Relaxed crystal structures

Pd15Tl4Pb (P4/mmm), relaxed in r2SCAN:
{"group": "P4/mmm", "cell": {"a": 4.052, "c": 20.252}, "sites": [["Pd", "1a", 0, 0, 0], ["Pd", "2e", 0, 0.5, 0.5], ["Pd", "2g", 0, 0, 0.2], ["Pd", "2g", 0, 0, 0.4003], ["Pd", "4i", 0, 0.5, 0.1006], ["Pd", "4i", 0, 0.5, 0.3007], ["Tl", "2h", 0.5, 0.5, 0.2013], ["Tl", "2h", 0.5, 0.5, 0.4003], ["Pb", "1c", 0.5, 0.5, 0]]}

PdPb2 (I4/mcm), relaxed in PBEsol:
{"group": "I4/mcm", "cell": {"a": 6.874, "c": 5.819}, "sites": [["Pd", "4a", 0, 0, 0.25], ["Pb", "8h", 0.1631, 0.6631, 0]]}

Mg8PdPb4 (Pm-3m), relaxed in r2SCAN:
{"group": "Pm-3m", "cell": {"a": 6.836}, "sites": [["Pb", "1a", 0, 0, 0], ["Pb", "3c", 0, 0.5, 0.5], ["Pd", "1b", 0.5, 0.5, 0.5], ["Mg", "8g", 0.2521, 0.2521, 0.2521]]}

Mg7PdPb4 (P-43m), relaxed in r2SCAN:
{"group": "P-43m", "cell": {"a": 6.778}, "sites": [["Pd", "1a", 0, 0, 0], ["Mg", "1b", 0.5, 0.5, 0.5], ["Mg", "3c", 0, 0.5, 0.5], ["Mg", "3d", 0.5, 0, 0], ["Pb", "4e", 0.2438, 0.2438, 0.2438]]}

Mg4TlPb (P4/mmm), relaxed in r2SCAN:
{"group": "P4/mmm", "cell": {"a": 4.775, "c": 6.903}, "sites": [["Pb", "1a", 0, 0, 0], ["Tl", "1d", 0.5, 0.5, 0.5], ["Mg", "4i", 0, 0.5, 0.255]]}

Mg9Tl2Pb2 (P4/mmm), relaxed in r2SCAN:
{"group": "P4/mmm", "cell": {"a": 6.859, "c": 6.935}, "sites": [["Pb", "1a", 0, 0, 0], ["Pb", "1c", 0.5, 0.5, 0], ["Tl", "2e", 0, 0.5, 0.5], ["Mg", "1d", 0.5, 0.5, 0.5], ["Mg", "8r", 0.2416, 0.2416, 0.2514]]}

Mn3Pd4Pb (P4/mmm), relaxed in r2SCAN:
{"group": "P4/mmm", "cell": {"a": 4.137, "c": 7.471}, "sites": [["Mn", "1a", 0, 0, 0], ["Mn", "1c", 0.5, 0.5, 0], ["Mn", "1b", 0, 0, 0.5], ["Pb", "1d", 0.5, 0.5, 0.5], ["Pd", "4i", 0, 0.5, 0.234]]}

Mn9Pd10Pb (P4/mmm), relaxed in r2SCAN:
{"group": "P4/mmm", "cell": {"a": 4.065, "c": 18.456}, "sites": [["Pb", "1a", 0, 0, 0], ["Mn", "1c", 0.5, 0.5, 0], ["Pd", "4i", 0, 0.5, 0.1123], ["Mn", "2g", 0, 0, 0.2082], ["Mn", "2h", 0.5, 0.5, 0.2083], ["Pd", "4i", 0, 0.5, 0.3056], ["Mn", "2g", 0, 0, 0.4025], ["Mn", "2h", 0.5, 0.5, 0.4028], ["Pd", "2e", 0, 0.5, 0.5]]}

Mg13TlPb5 (P3m1), relaxed in r2SCAN:
{"group": "P3m1", "cell": {"a": 4.877, "c": 23.787}, "sites": [["Tl", "1a", 0, 0, 0.0912], ["Pb", "1b", "1/3", "2/3", 0.2604], ["Pb", "1c", "2/3", "1/3", 0.4253], ["Pb", "1a", 0, 0, 0.5912], ["Pb", "1b", "1/3", "2/3", 0.7567], ["Pb", "1c", "2/3", "1/3", 0.9253], ["Mg", "1a", 0, 0, 0.9642], ["Mg", "1a", 0, 0, 0.2162], ["Mg", "1a", 0, 0, 0.4666], ["Mg", "1a", 0, 0, 0.7152], ["Mg", "1b", "1/3", "2/3", 0.0123], ["Mg", "1b", "1/3", "2/3", 0.1385], ["Mg", "1b", "1/3", "2/3", 0.3845], ["Mg", "1b", "1/3", "2/3", 0.6317], ["Mg", "1b", "1/3", "2/3", 0.8793], ["Mg", "1c", "2/3", "1/3", 0.3007], ["Mg", "1c", "2/3", "1/3", 0.5495], ["Mg", "1c", "2/3", "1/3", 0.7979], ["Mg", "1c", "2/3", "1/3", 0.062]]}

Mg13TlPb5 (P3m1), relaxed in PBEsol:
{"group": "P3m1", "cell": {"a": 4.878, "c": 23.786}, "sites": [["Tl", "1a", 0, 0, 0.0912], ["Pb", "1b", "1/3", "2/3", 0.2611], ["Pb", "1c", "2/3", "1/3", 0.4258], ["Pb", "1a", 0, 0, 0.5916], ["Pb", "1b", "1/3", "2/3", 0.7567], ["Pb", "1c", "2/3", "1/3", 0.9264], ["Mg", "1a", 0, 0, 0.9636], ["Mg", "1a", 0, 0, 0.2164], ["Mg", "1a", 0, 0, 0.4671], ["Mg", "1a", 0, 0, 0.7159], ["Mg", "1b", "1/3", "2/3", 0.0123], ["Mg", "1b", "1/3", "2/3", 0.1392], ["Mg", "1b", "1/3", "2/3", 0.3853], ["Mg", "1b", "1/3", "2/3", 0.6319], ["Mg", "1b", "1/3", "2/3", 0.8791], ["Mg", "1c", "2/3", "1/3", 0.3012], ["Mg", "1c", "2/3", "1/3", 0.5502], ["Mg", "1c", "2/3", "1/3", 0.7986], ["Mg", "1c", "2/3", "1/3", 0.0633]]}

Mn9Pd10Pb (P4/m), relaxed in r2SCAN:
{"group": "P4/m", "cell": {"a": 9.134, "c": 3.661}, "sites": [["Pb", "1a", 0, 0, 0], ["Mn", "1c", 0.5, 0.5, 0], ["Mn", "4j", 0.3095, 0.8966, 0], ["Mn", "4j", 0.4021, 0.203, 0], ["Pd", "4k", 0.2117, 0.1064, 0.5], ["Pd", "4k", 0.3021, 0.4018, 0.5], ["Pd", "2f", 0, 0.5, 0.5]]}

Mg13TlPb5 (P3m1), relaxed in r2SCAN:
{"group": "P3m1", "cell": {"a": 4.876, "c": 24.054}, "sites": [["Pb", "1a", 0, 0, 0.0835], ["Pb", "1b", "1/3", "2/3", 0.2525], ["Tl", "1c", "2/3", "1/3", 0.416], ["Pb", "1a", 0, 0, 0.5789], ["Pb", "1b", "1/3", "2/3", 0.7436], ["Pb", "1c", "2/3", "1/3", 0.9115], ["Mg", "1a", 0, 0, 0.9514], ["Mg", "1a", 0, 0, 0.2146], ["Mg", "1a", 0, 0, 0.4529], ["Mg", "1a", 0, 0, 0.7002], ["Mg", "1b", "1/3", "2/3", -0.0016], ["Mg", "1b", "1/3", "2/3", 0.1326], ["Mg", "1b", "1/3", "2/3", 0.3806], ["Mg", "1b", "1/3", "2/3", 0.6175], ["Mg", "1b", "1/3", "2/3", 0.8644], ["Mg", "1c", "2/3", "1/3", 0.2981], ["Mg", "1c", "2/3", "1/3", 0.5347], ["Mg", "1c", "2/3", "1/3", 0.7826], ["Mg", "1c", "2/3", "1/3", 0.0438]]}

Mg13Pb6 (P-3m1), relaxed in r2SCAN:
{"group": "P-3m1", "cell": {"a": 4.887, "c": 24.084}, "sites": [["Mg", "1a", 0, 0, 0], ["Mg", "2c", 0, 0, 0.133], ["Mg", "2c", 0, 0, 0.3782], ["Mg", "2d", "1/3", "2/3", 0.0464], ["Mg", "2d", "1/3", "2/3", 0.2957], ["Mg", "2d", "1/3", "2/3", 0.5411], ["Mg", "2d", "1/3", "2/3", 0.7859], ["Pb", "2c", 0, 0, 0.2546], ["Pb", "2d", "1/3", "2/3", 0.4182], ["Pb", "2d", "1/3", "2/3", 0.9132]]}

Mg13TlPb5 (P4/mmm), relaxed in r2SCAN:
{"group": "P4/mmm", "cell": {"a": 4.842, "c": 20.906}, "sites": [["Tl", "1a", 0, 0, 0], ["Mg", "1c", 0.5, 0.5, 0], ["Mg", "4i", 0, 0.5, 0.0893], ["Pb", "2h", 0.5, 0.5, 0.1728], ["Mg", "4i", 0, 0.5, 0.255], ["Pb", "2g", 0, 0, 0.3365], ["Mg", "4i", 0, 0.5, 0.4183], ["Pb", "1d", 0.5, 0.5, 0.5]]}

Mg13TlPb5 (Pmmm), relaxed in r2SCAN:
{"group": "Pmmm", "cell": {"a": 4.866, "b": 6.874, "c": 14.636}, "sites": [["Tl", "1a", 0, 0, 0], ["Mg", "1e", 0, 0.5, 0], ["Mg", "2o", 0.5, 0.2253, 0], ["Pb", "2t", 0.5, 0.5, 0.1653], ["Mg", "4u", 0, 0.2357, 0.1697], ["Pb", "2q", 0, 0, 0.3368], ["Mg", "4v", 0.5, 0.2507, 0.334], ["Pb", "1h", 0.5, 0.5, 0.5], ["Mg", "2n", 0, 0.2525, 0.5]]}
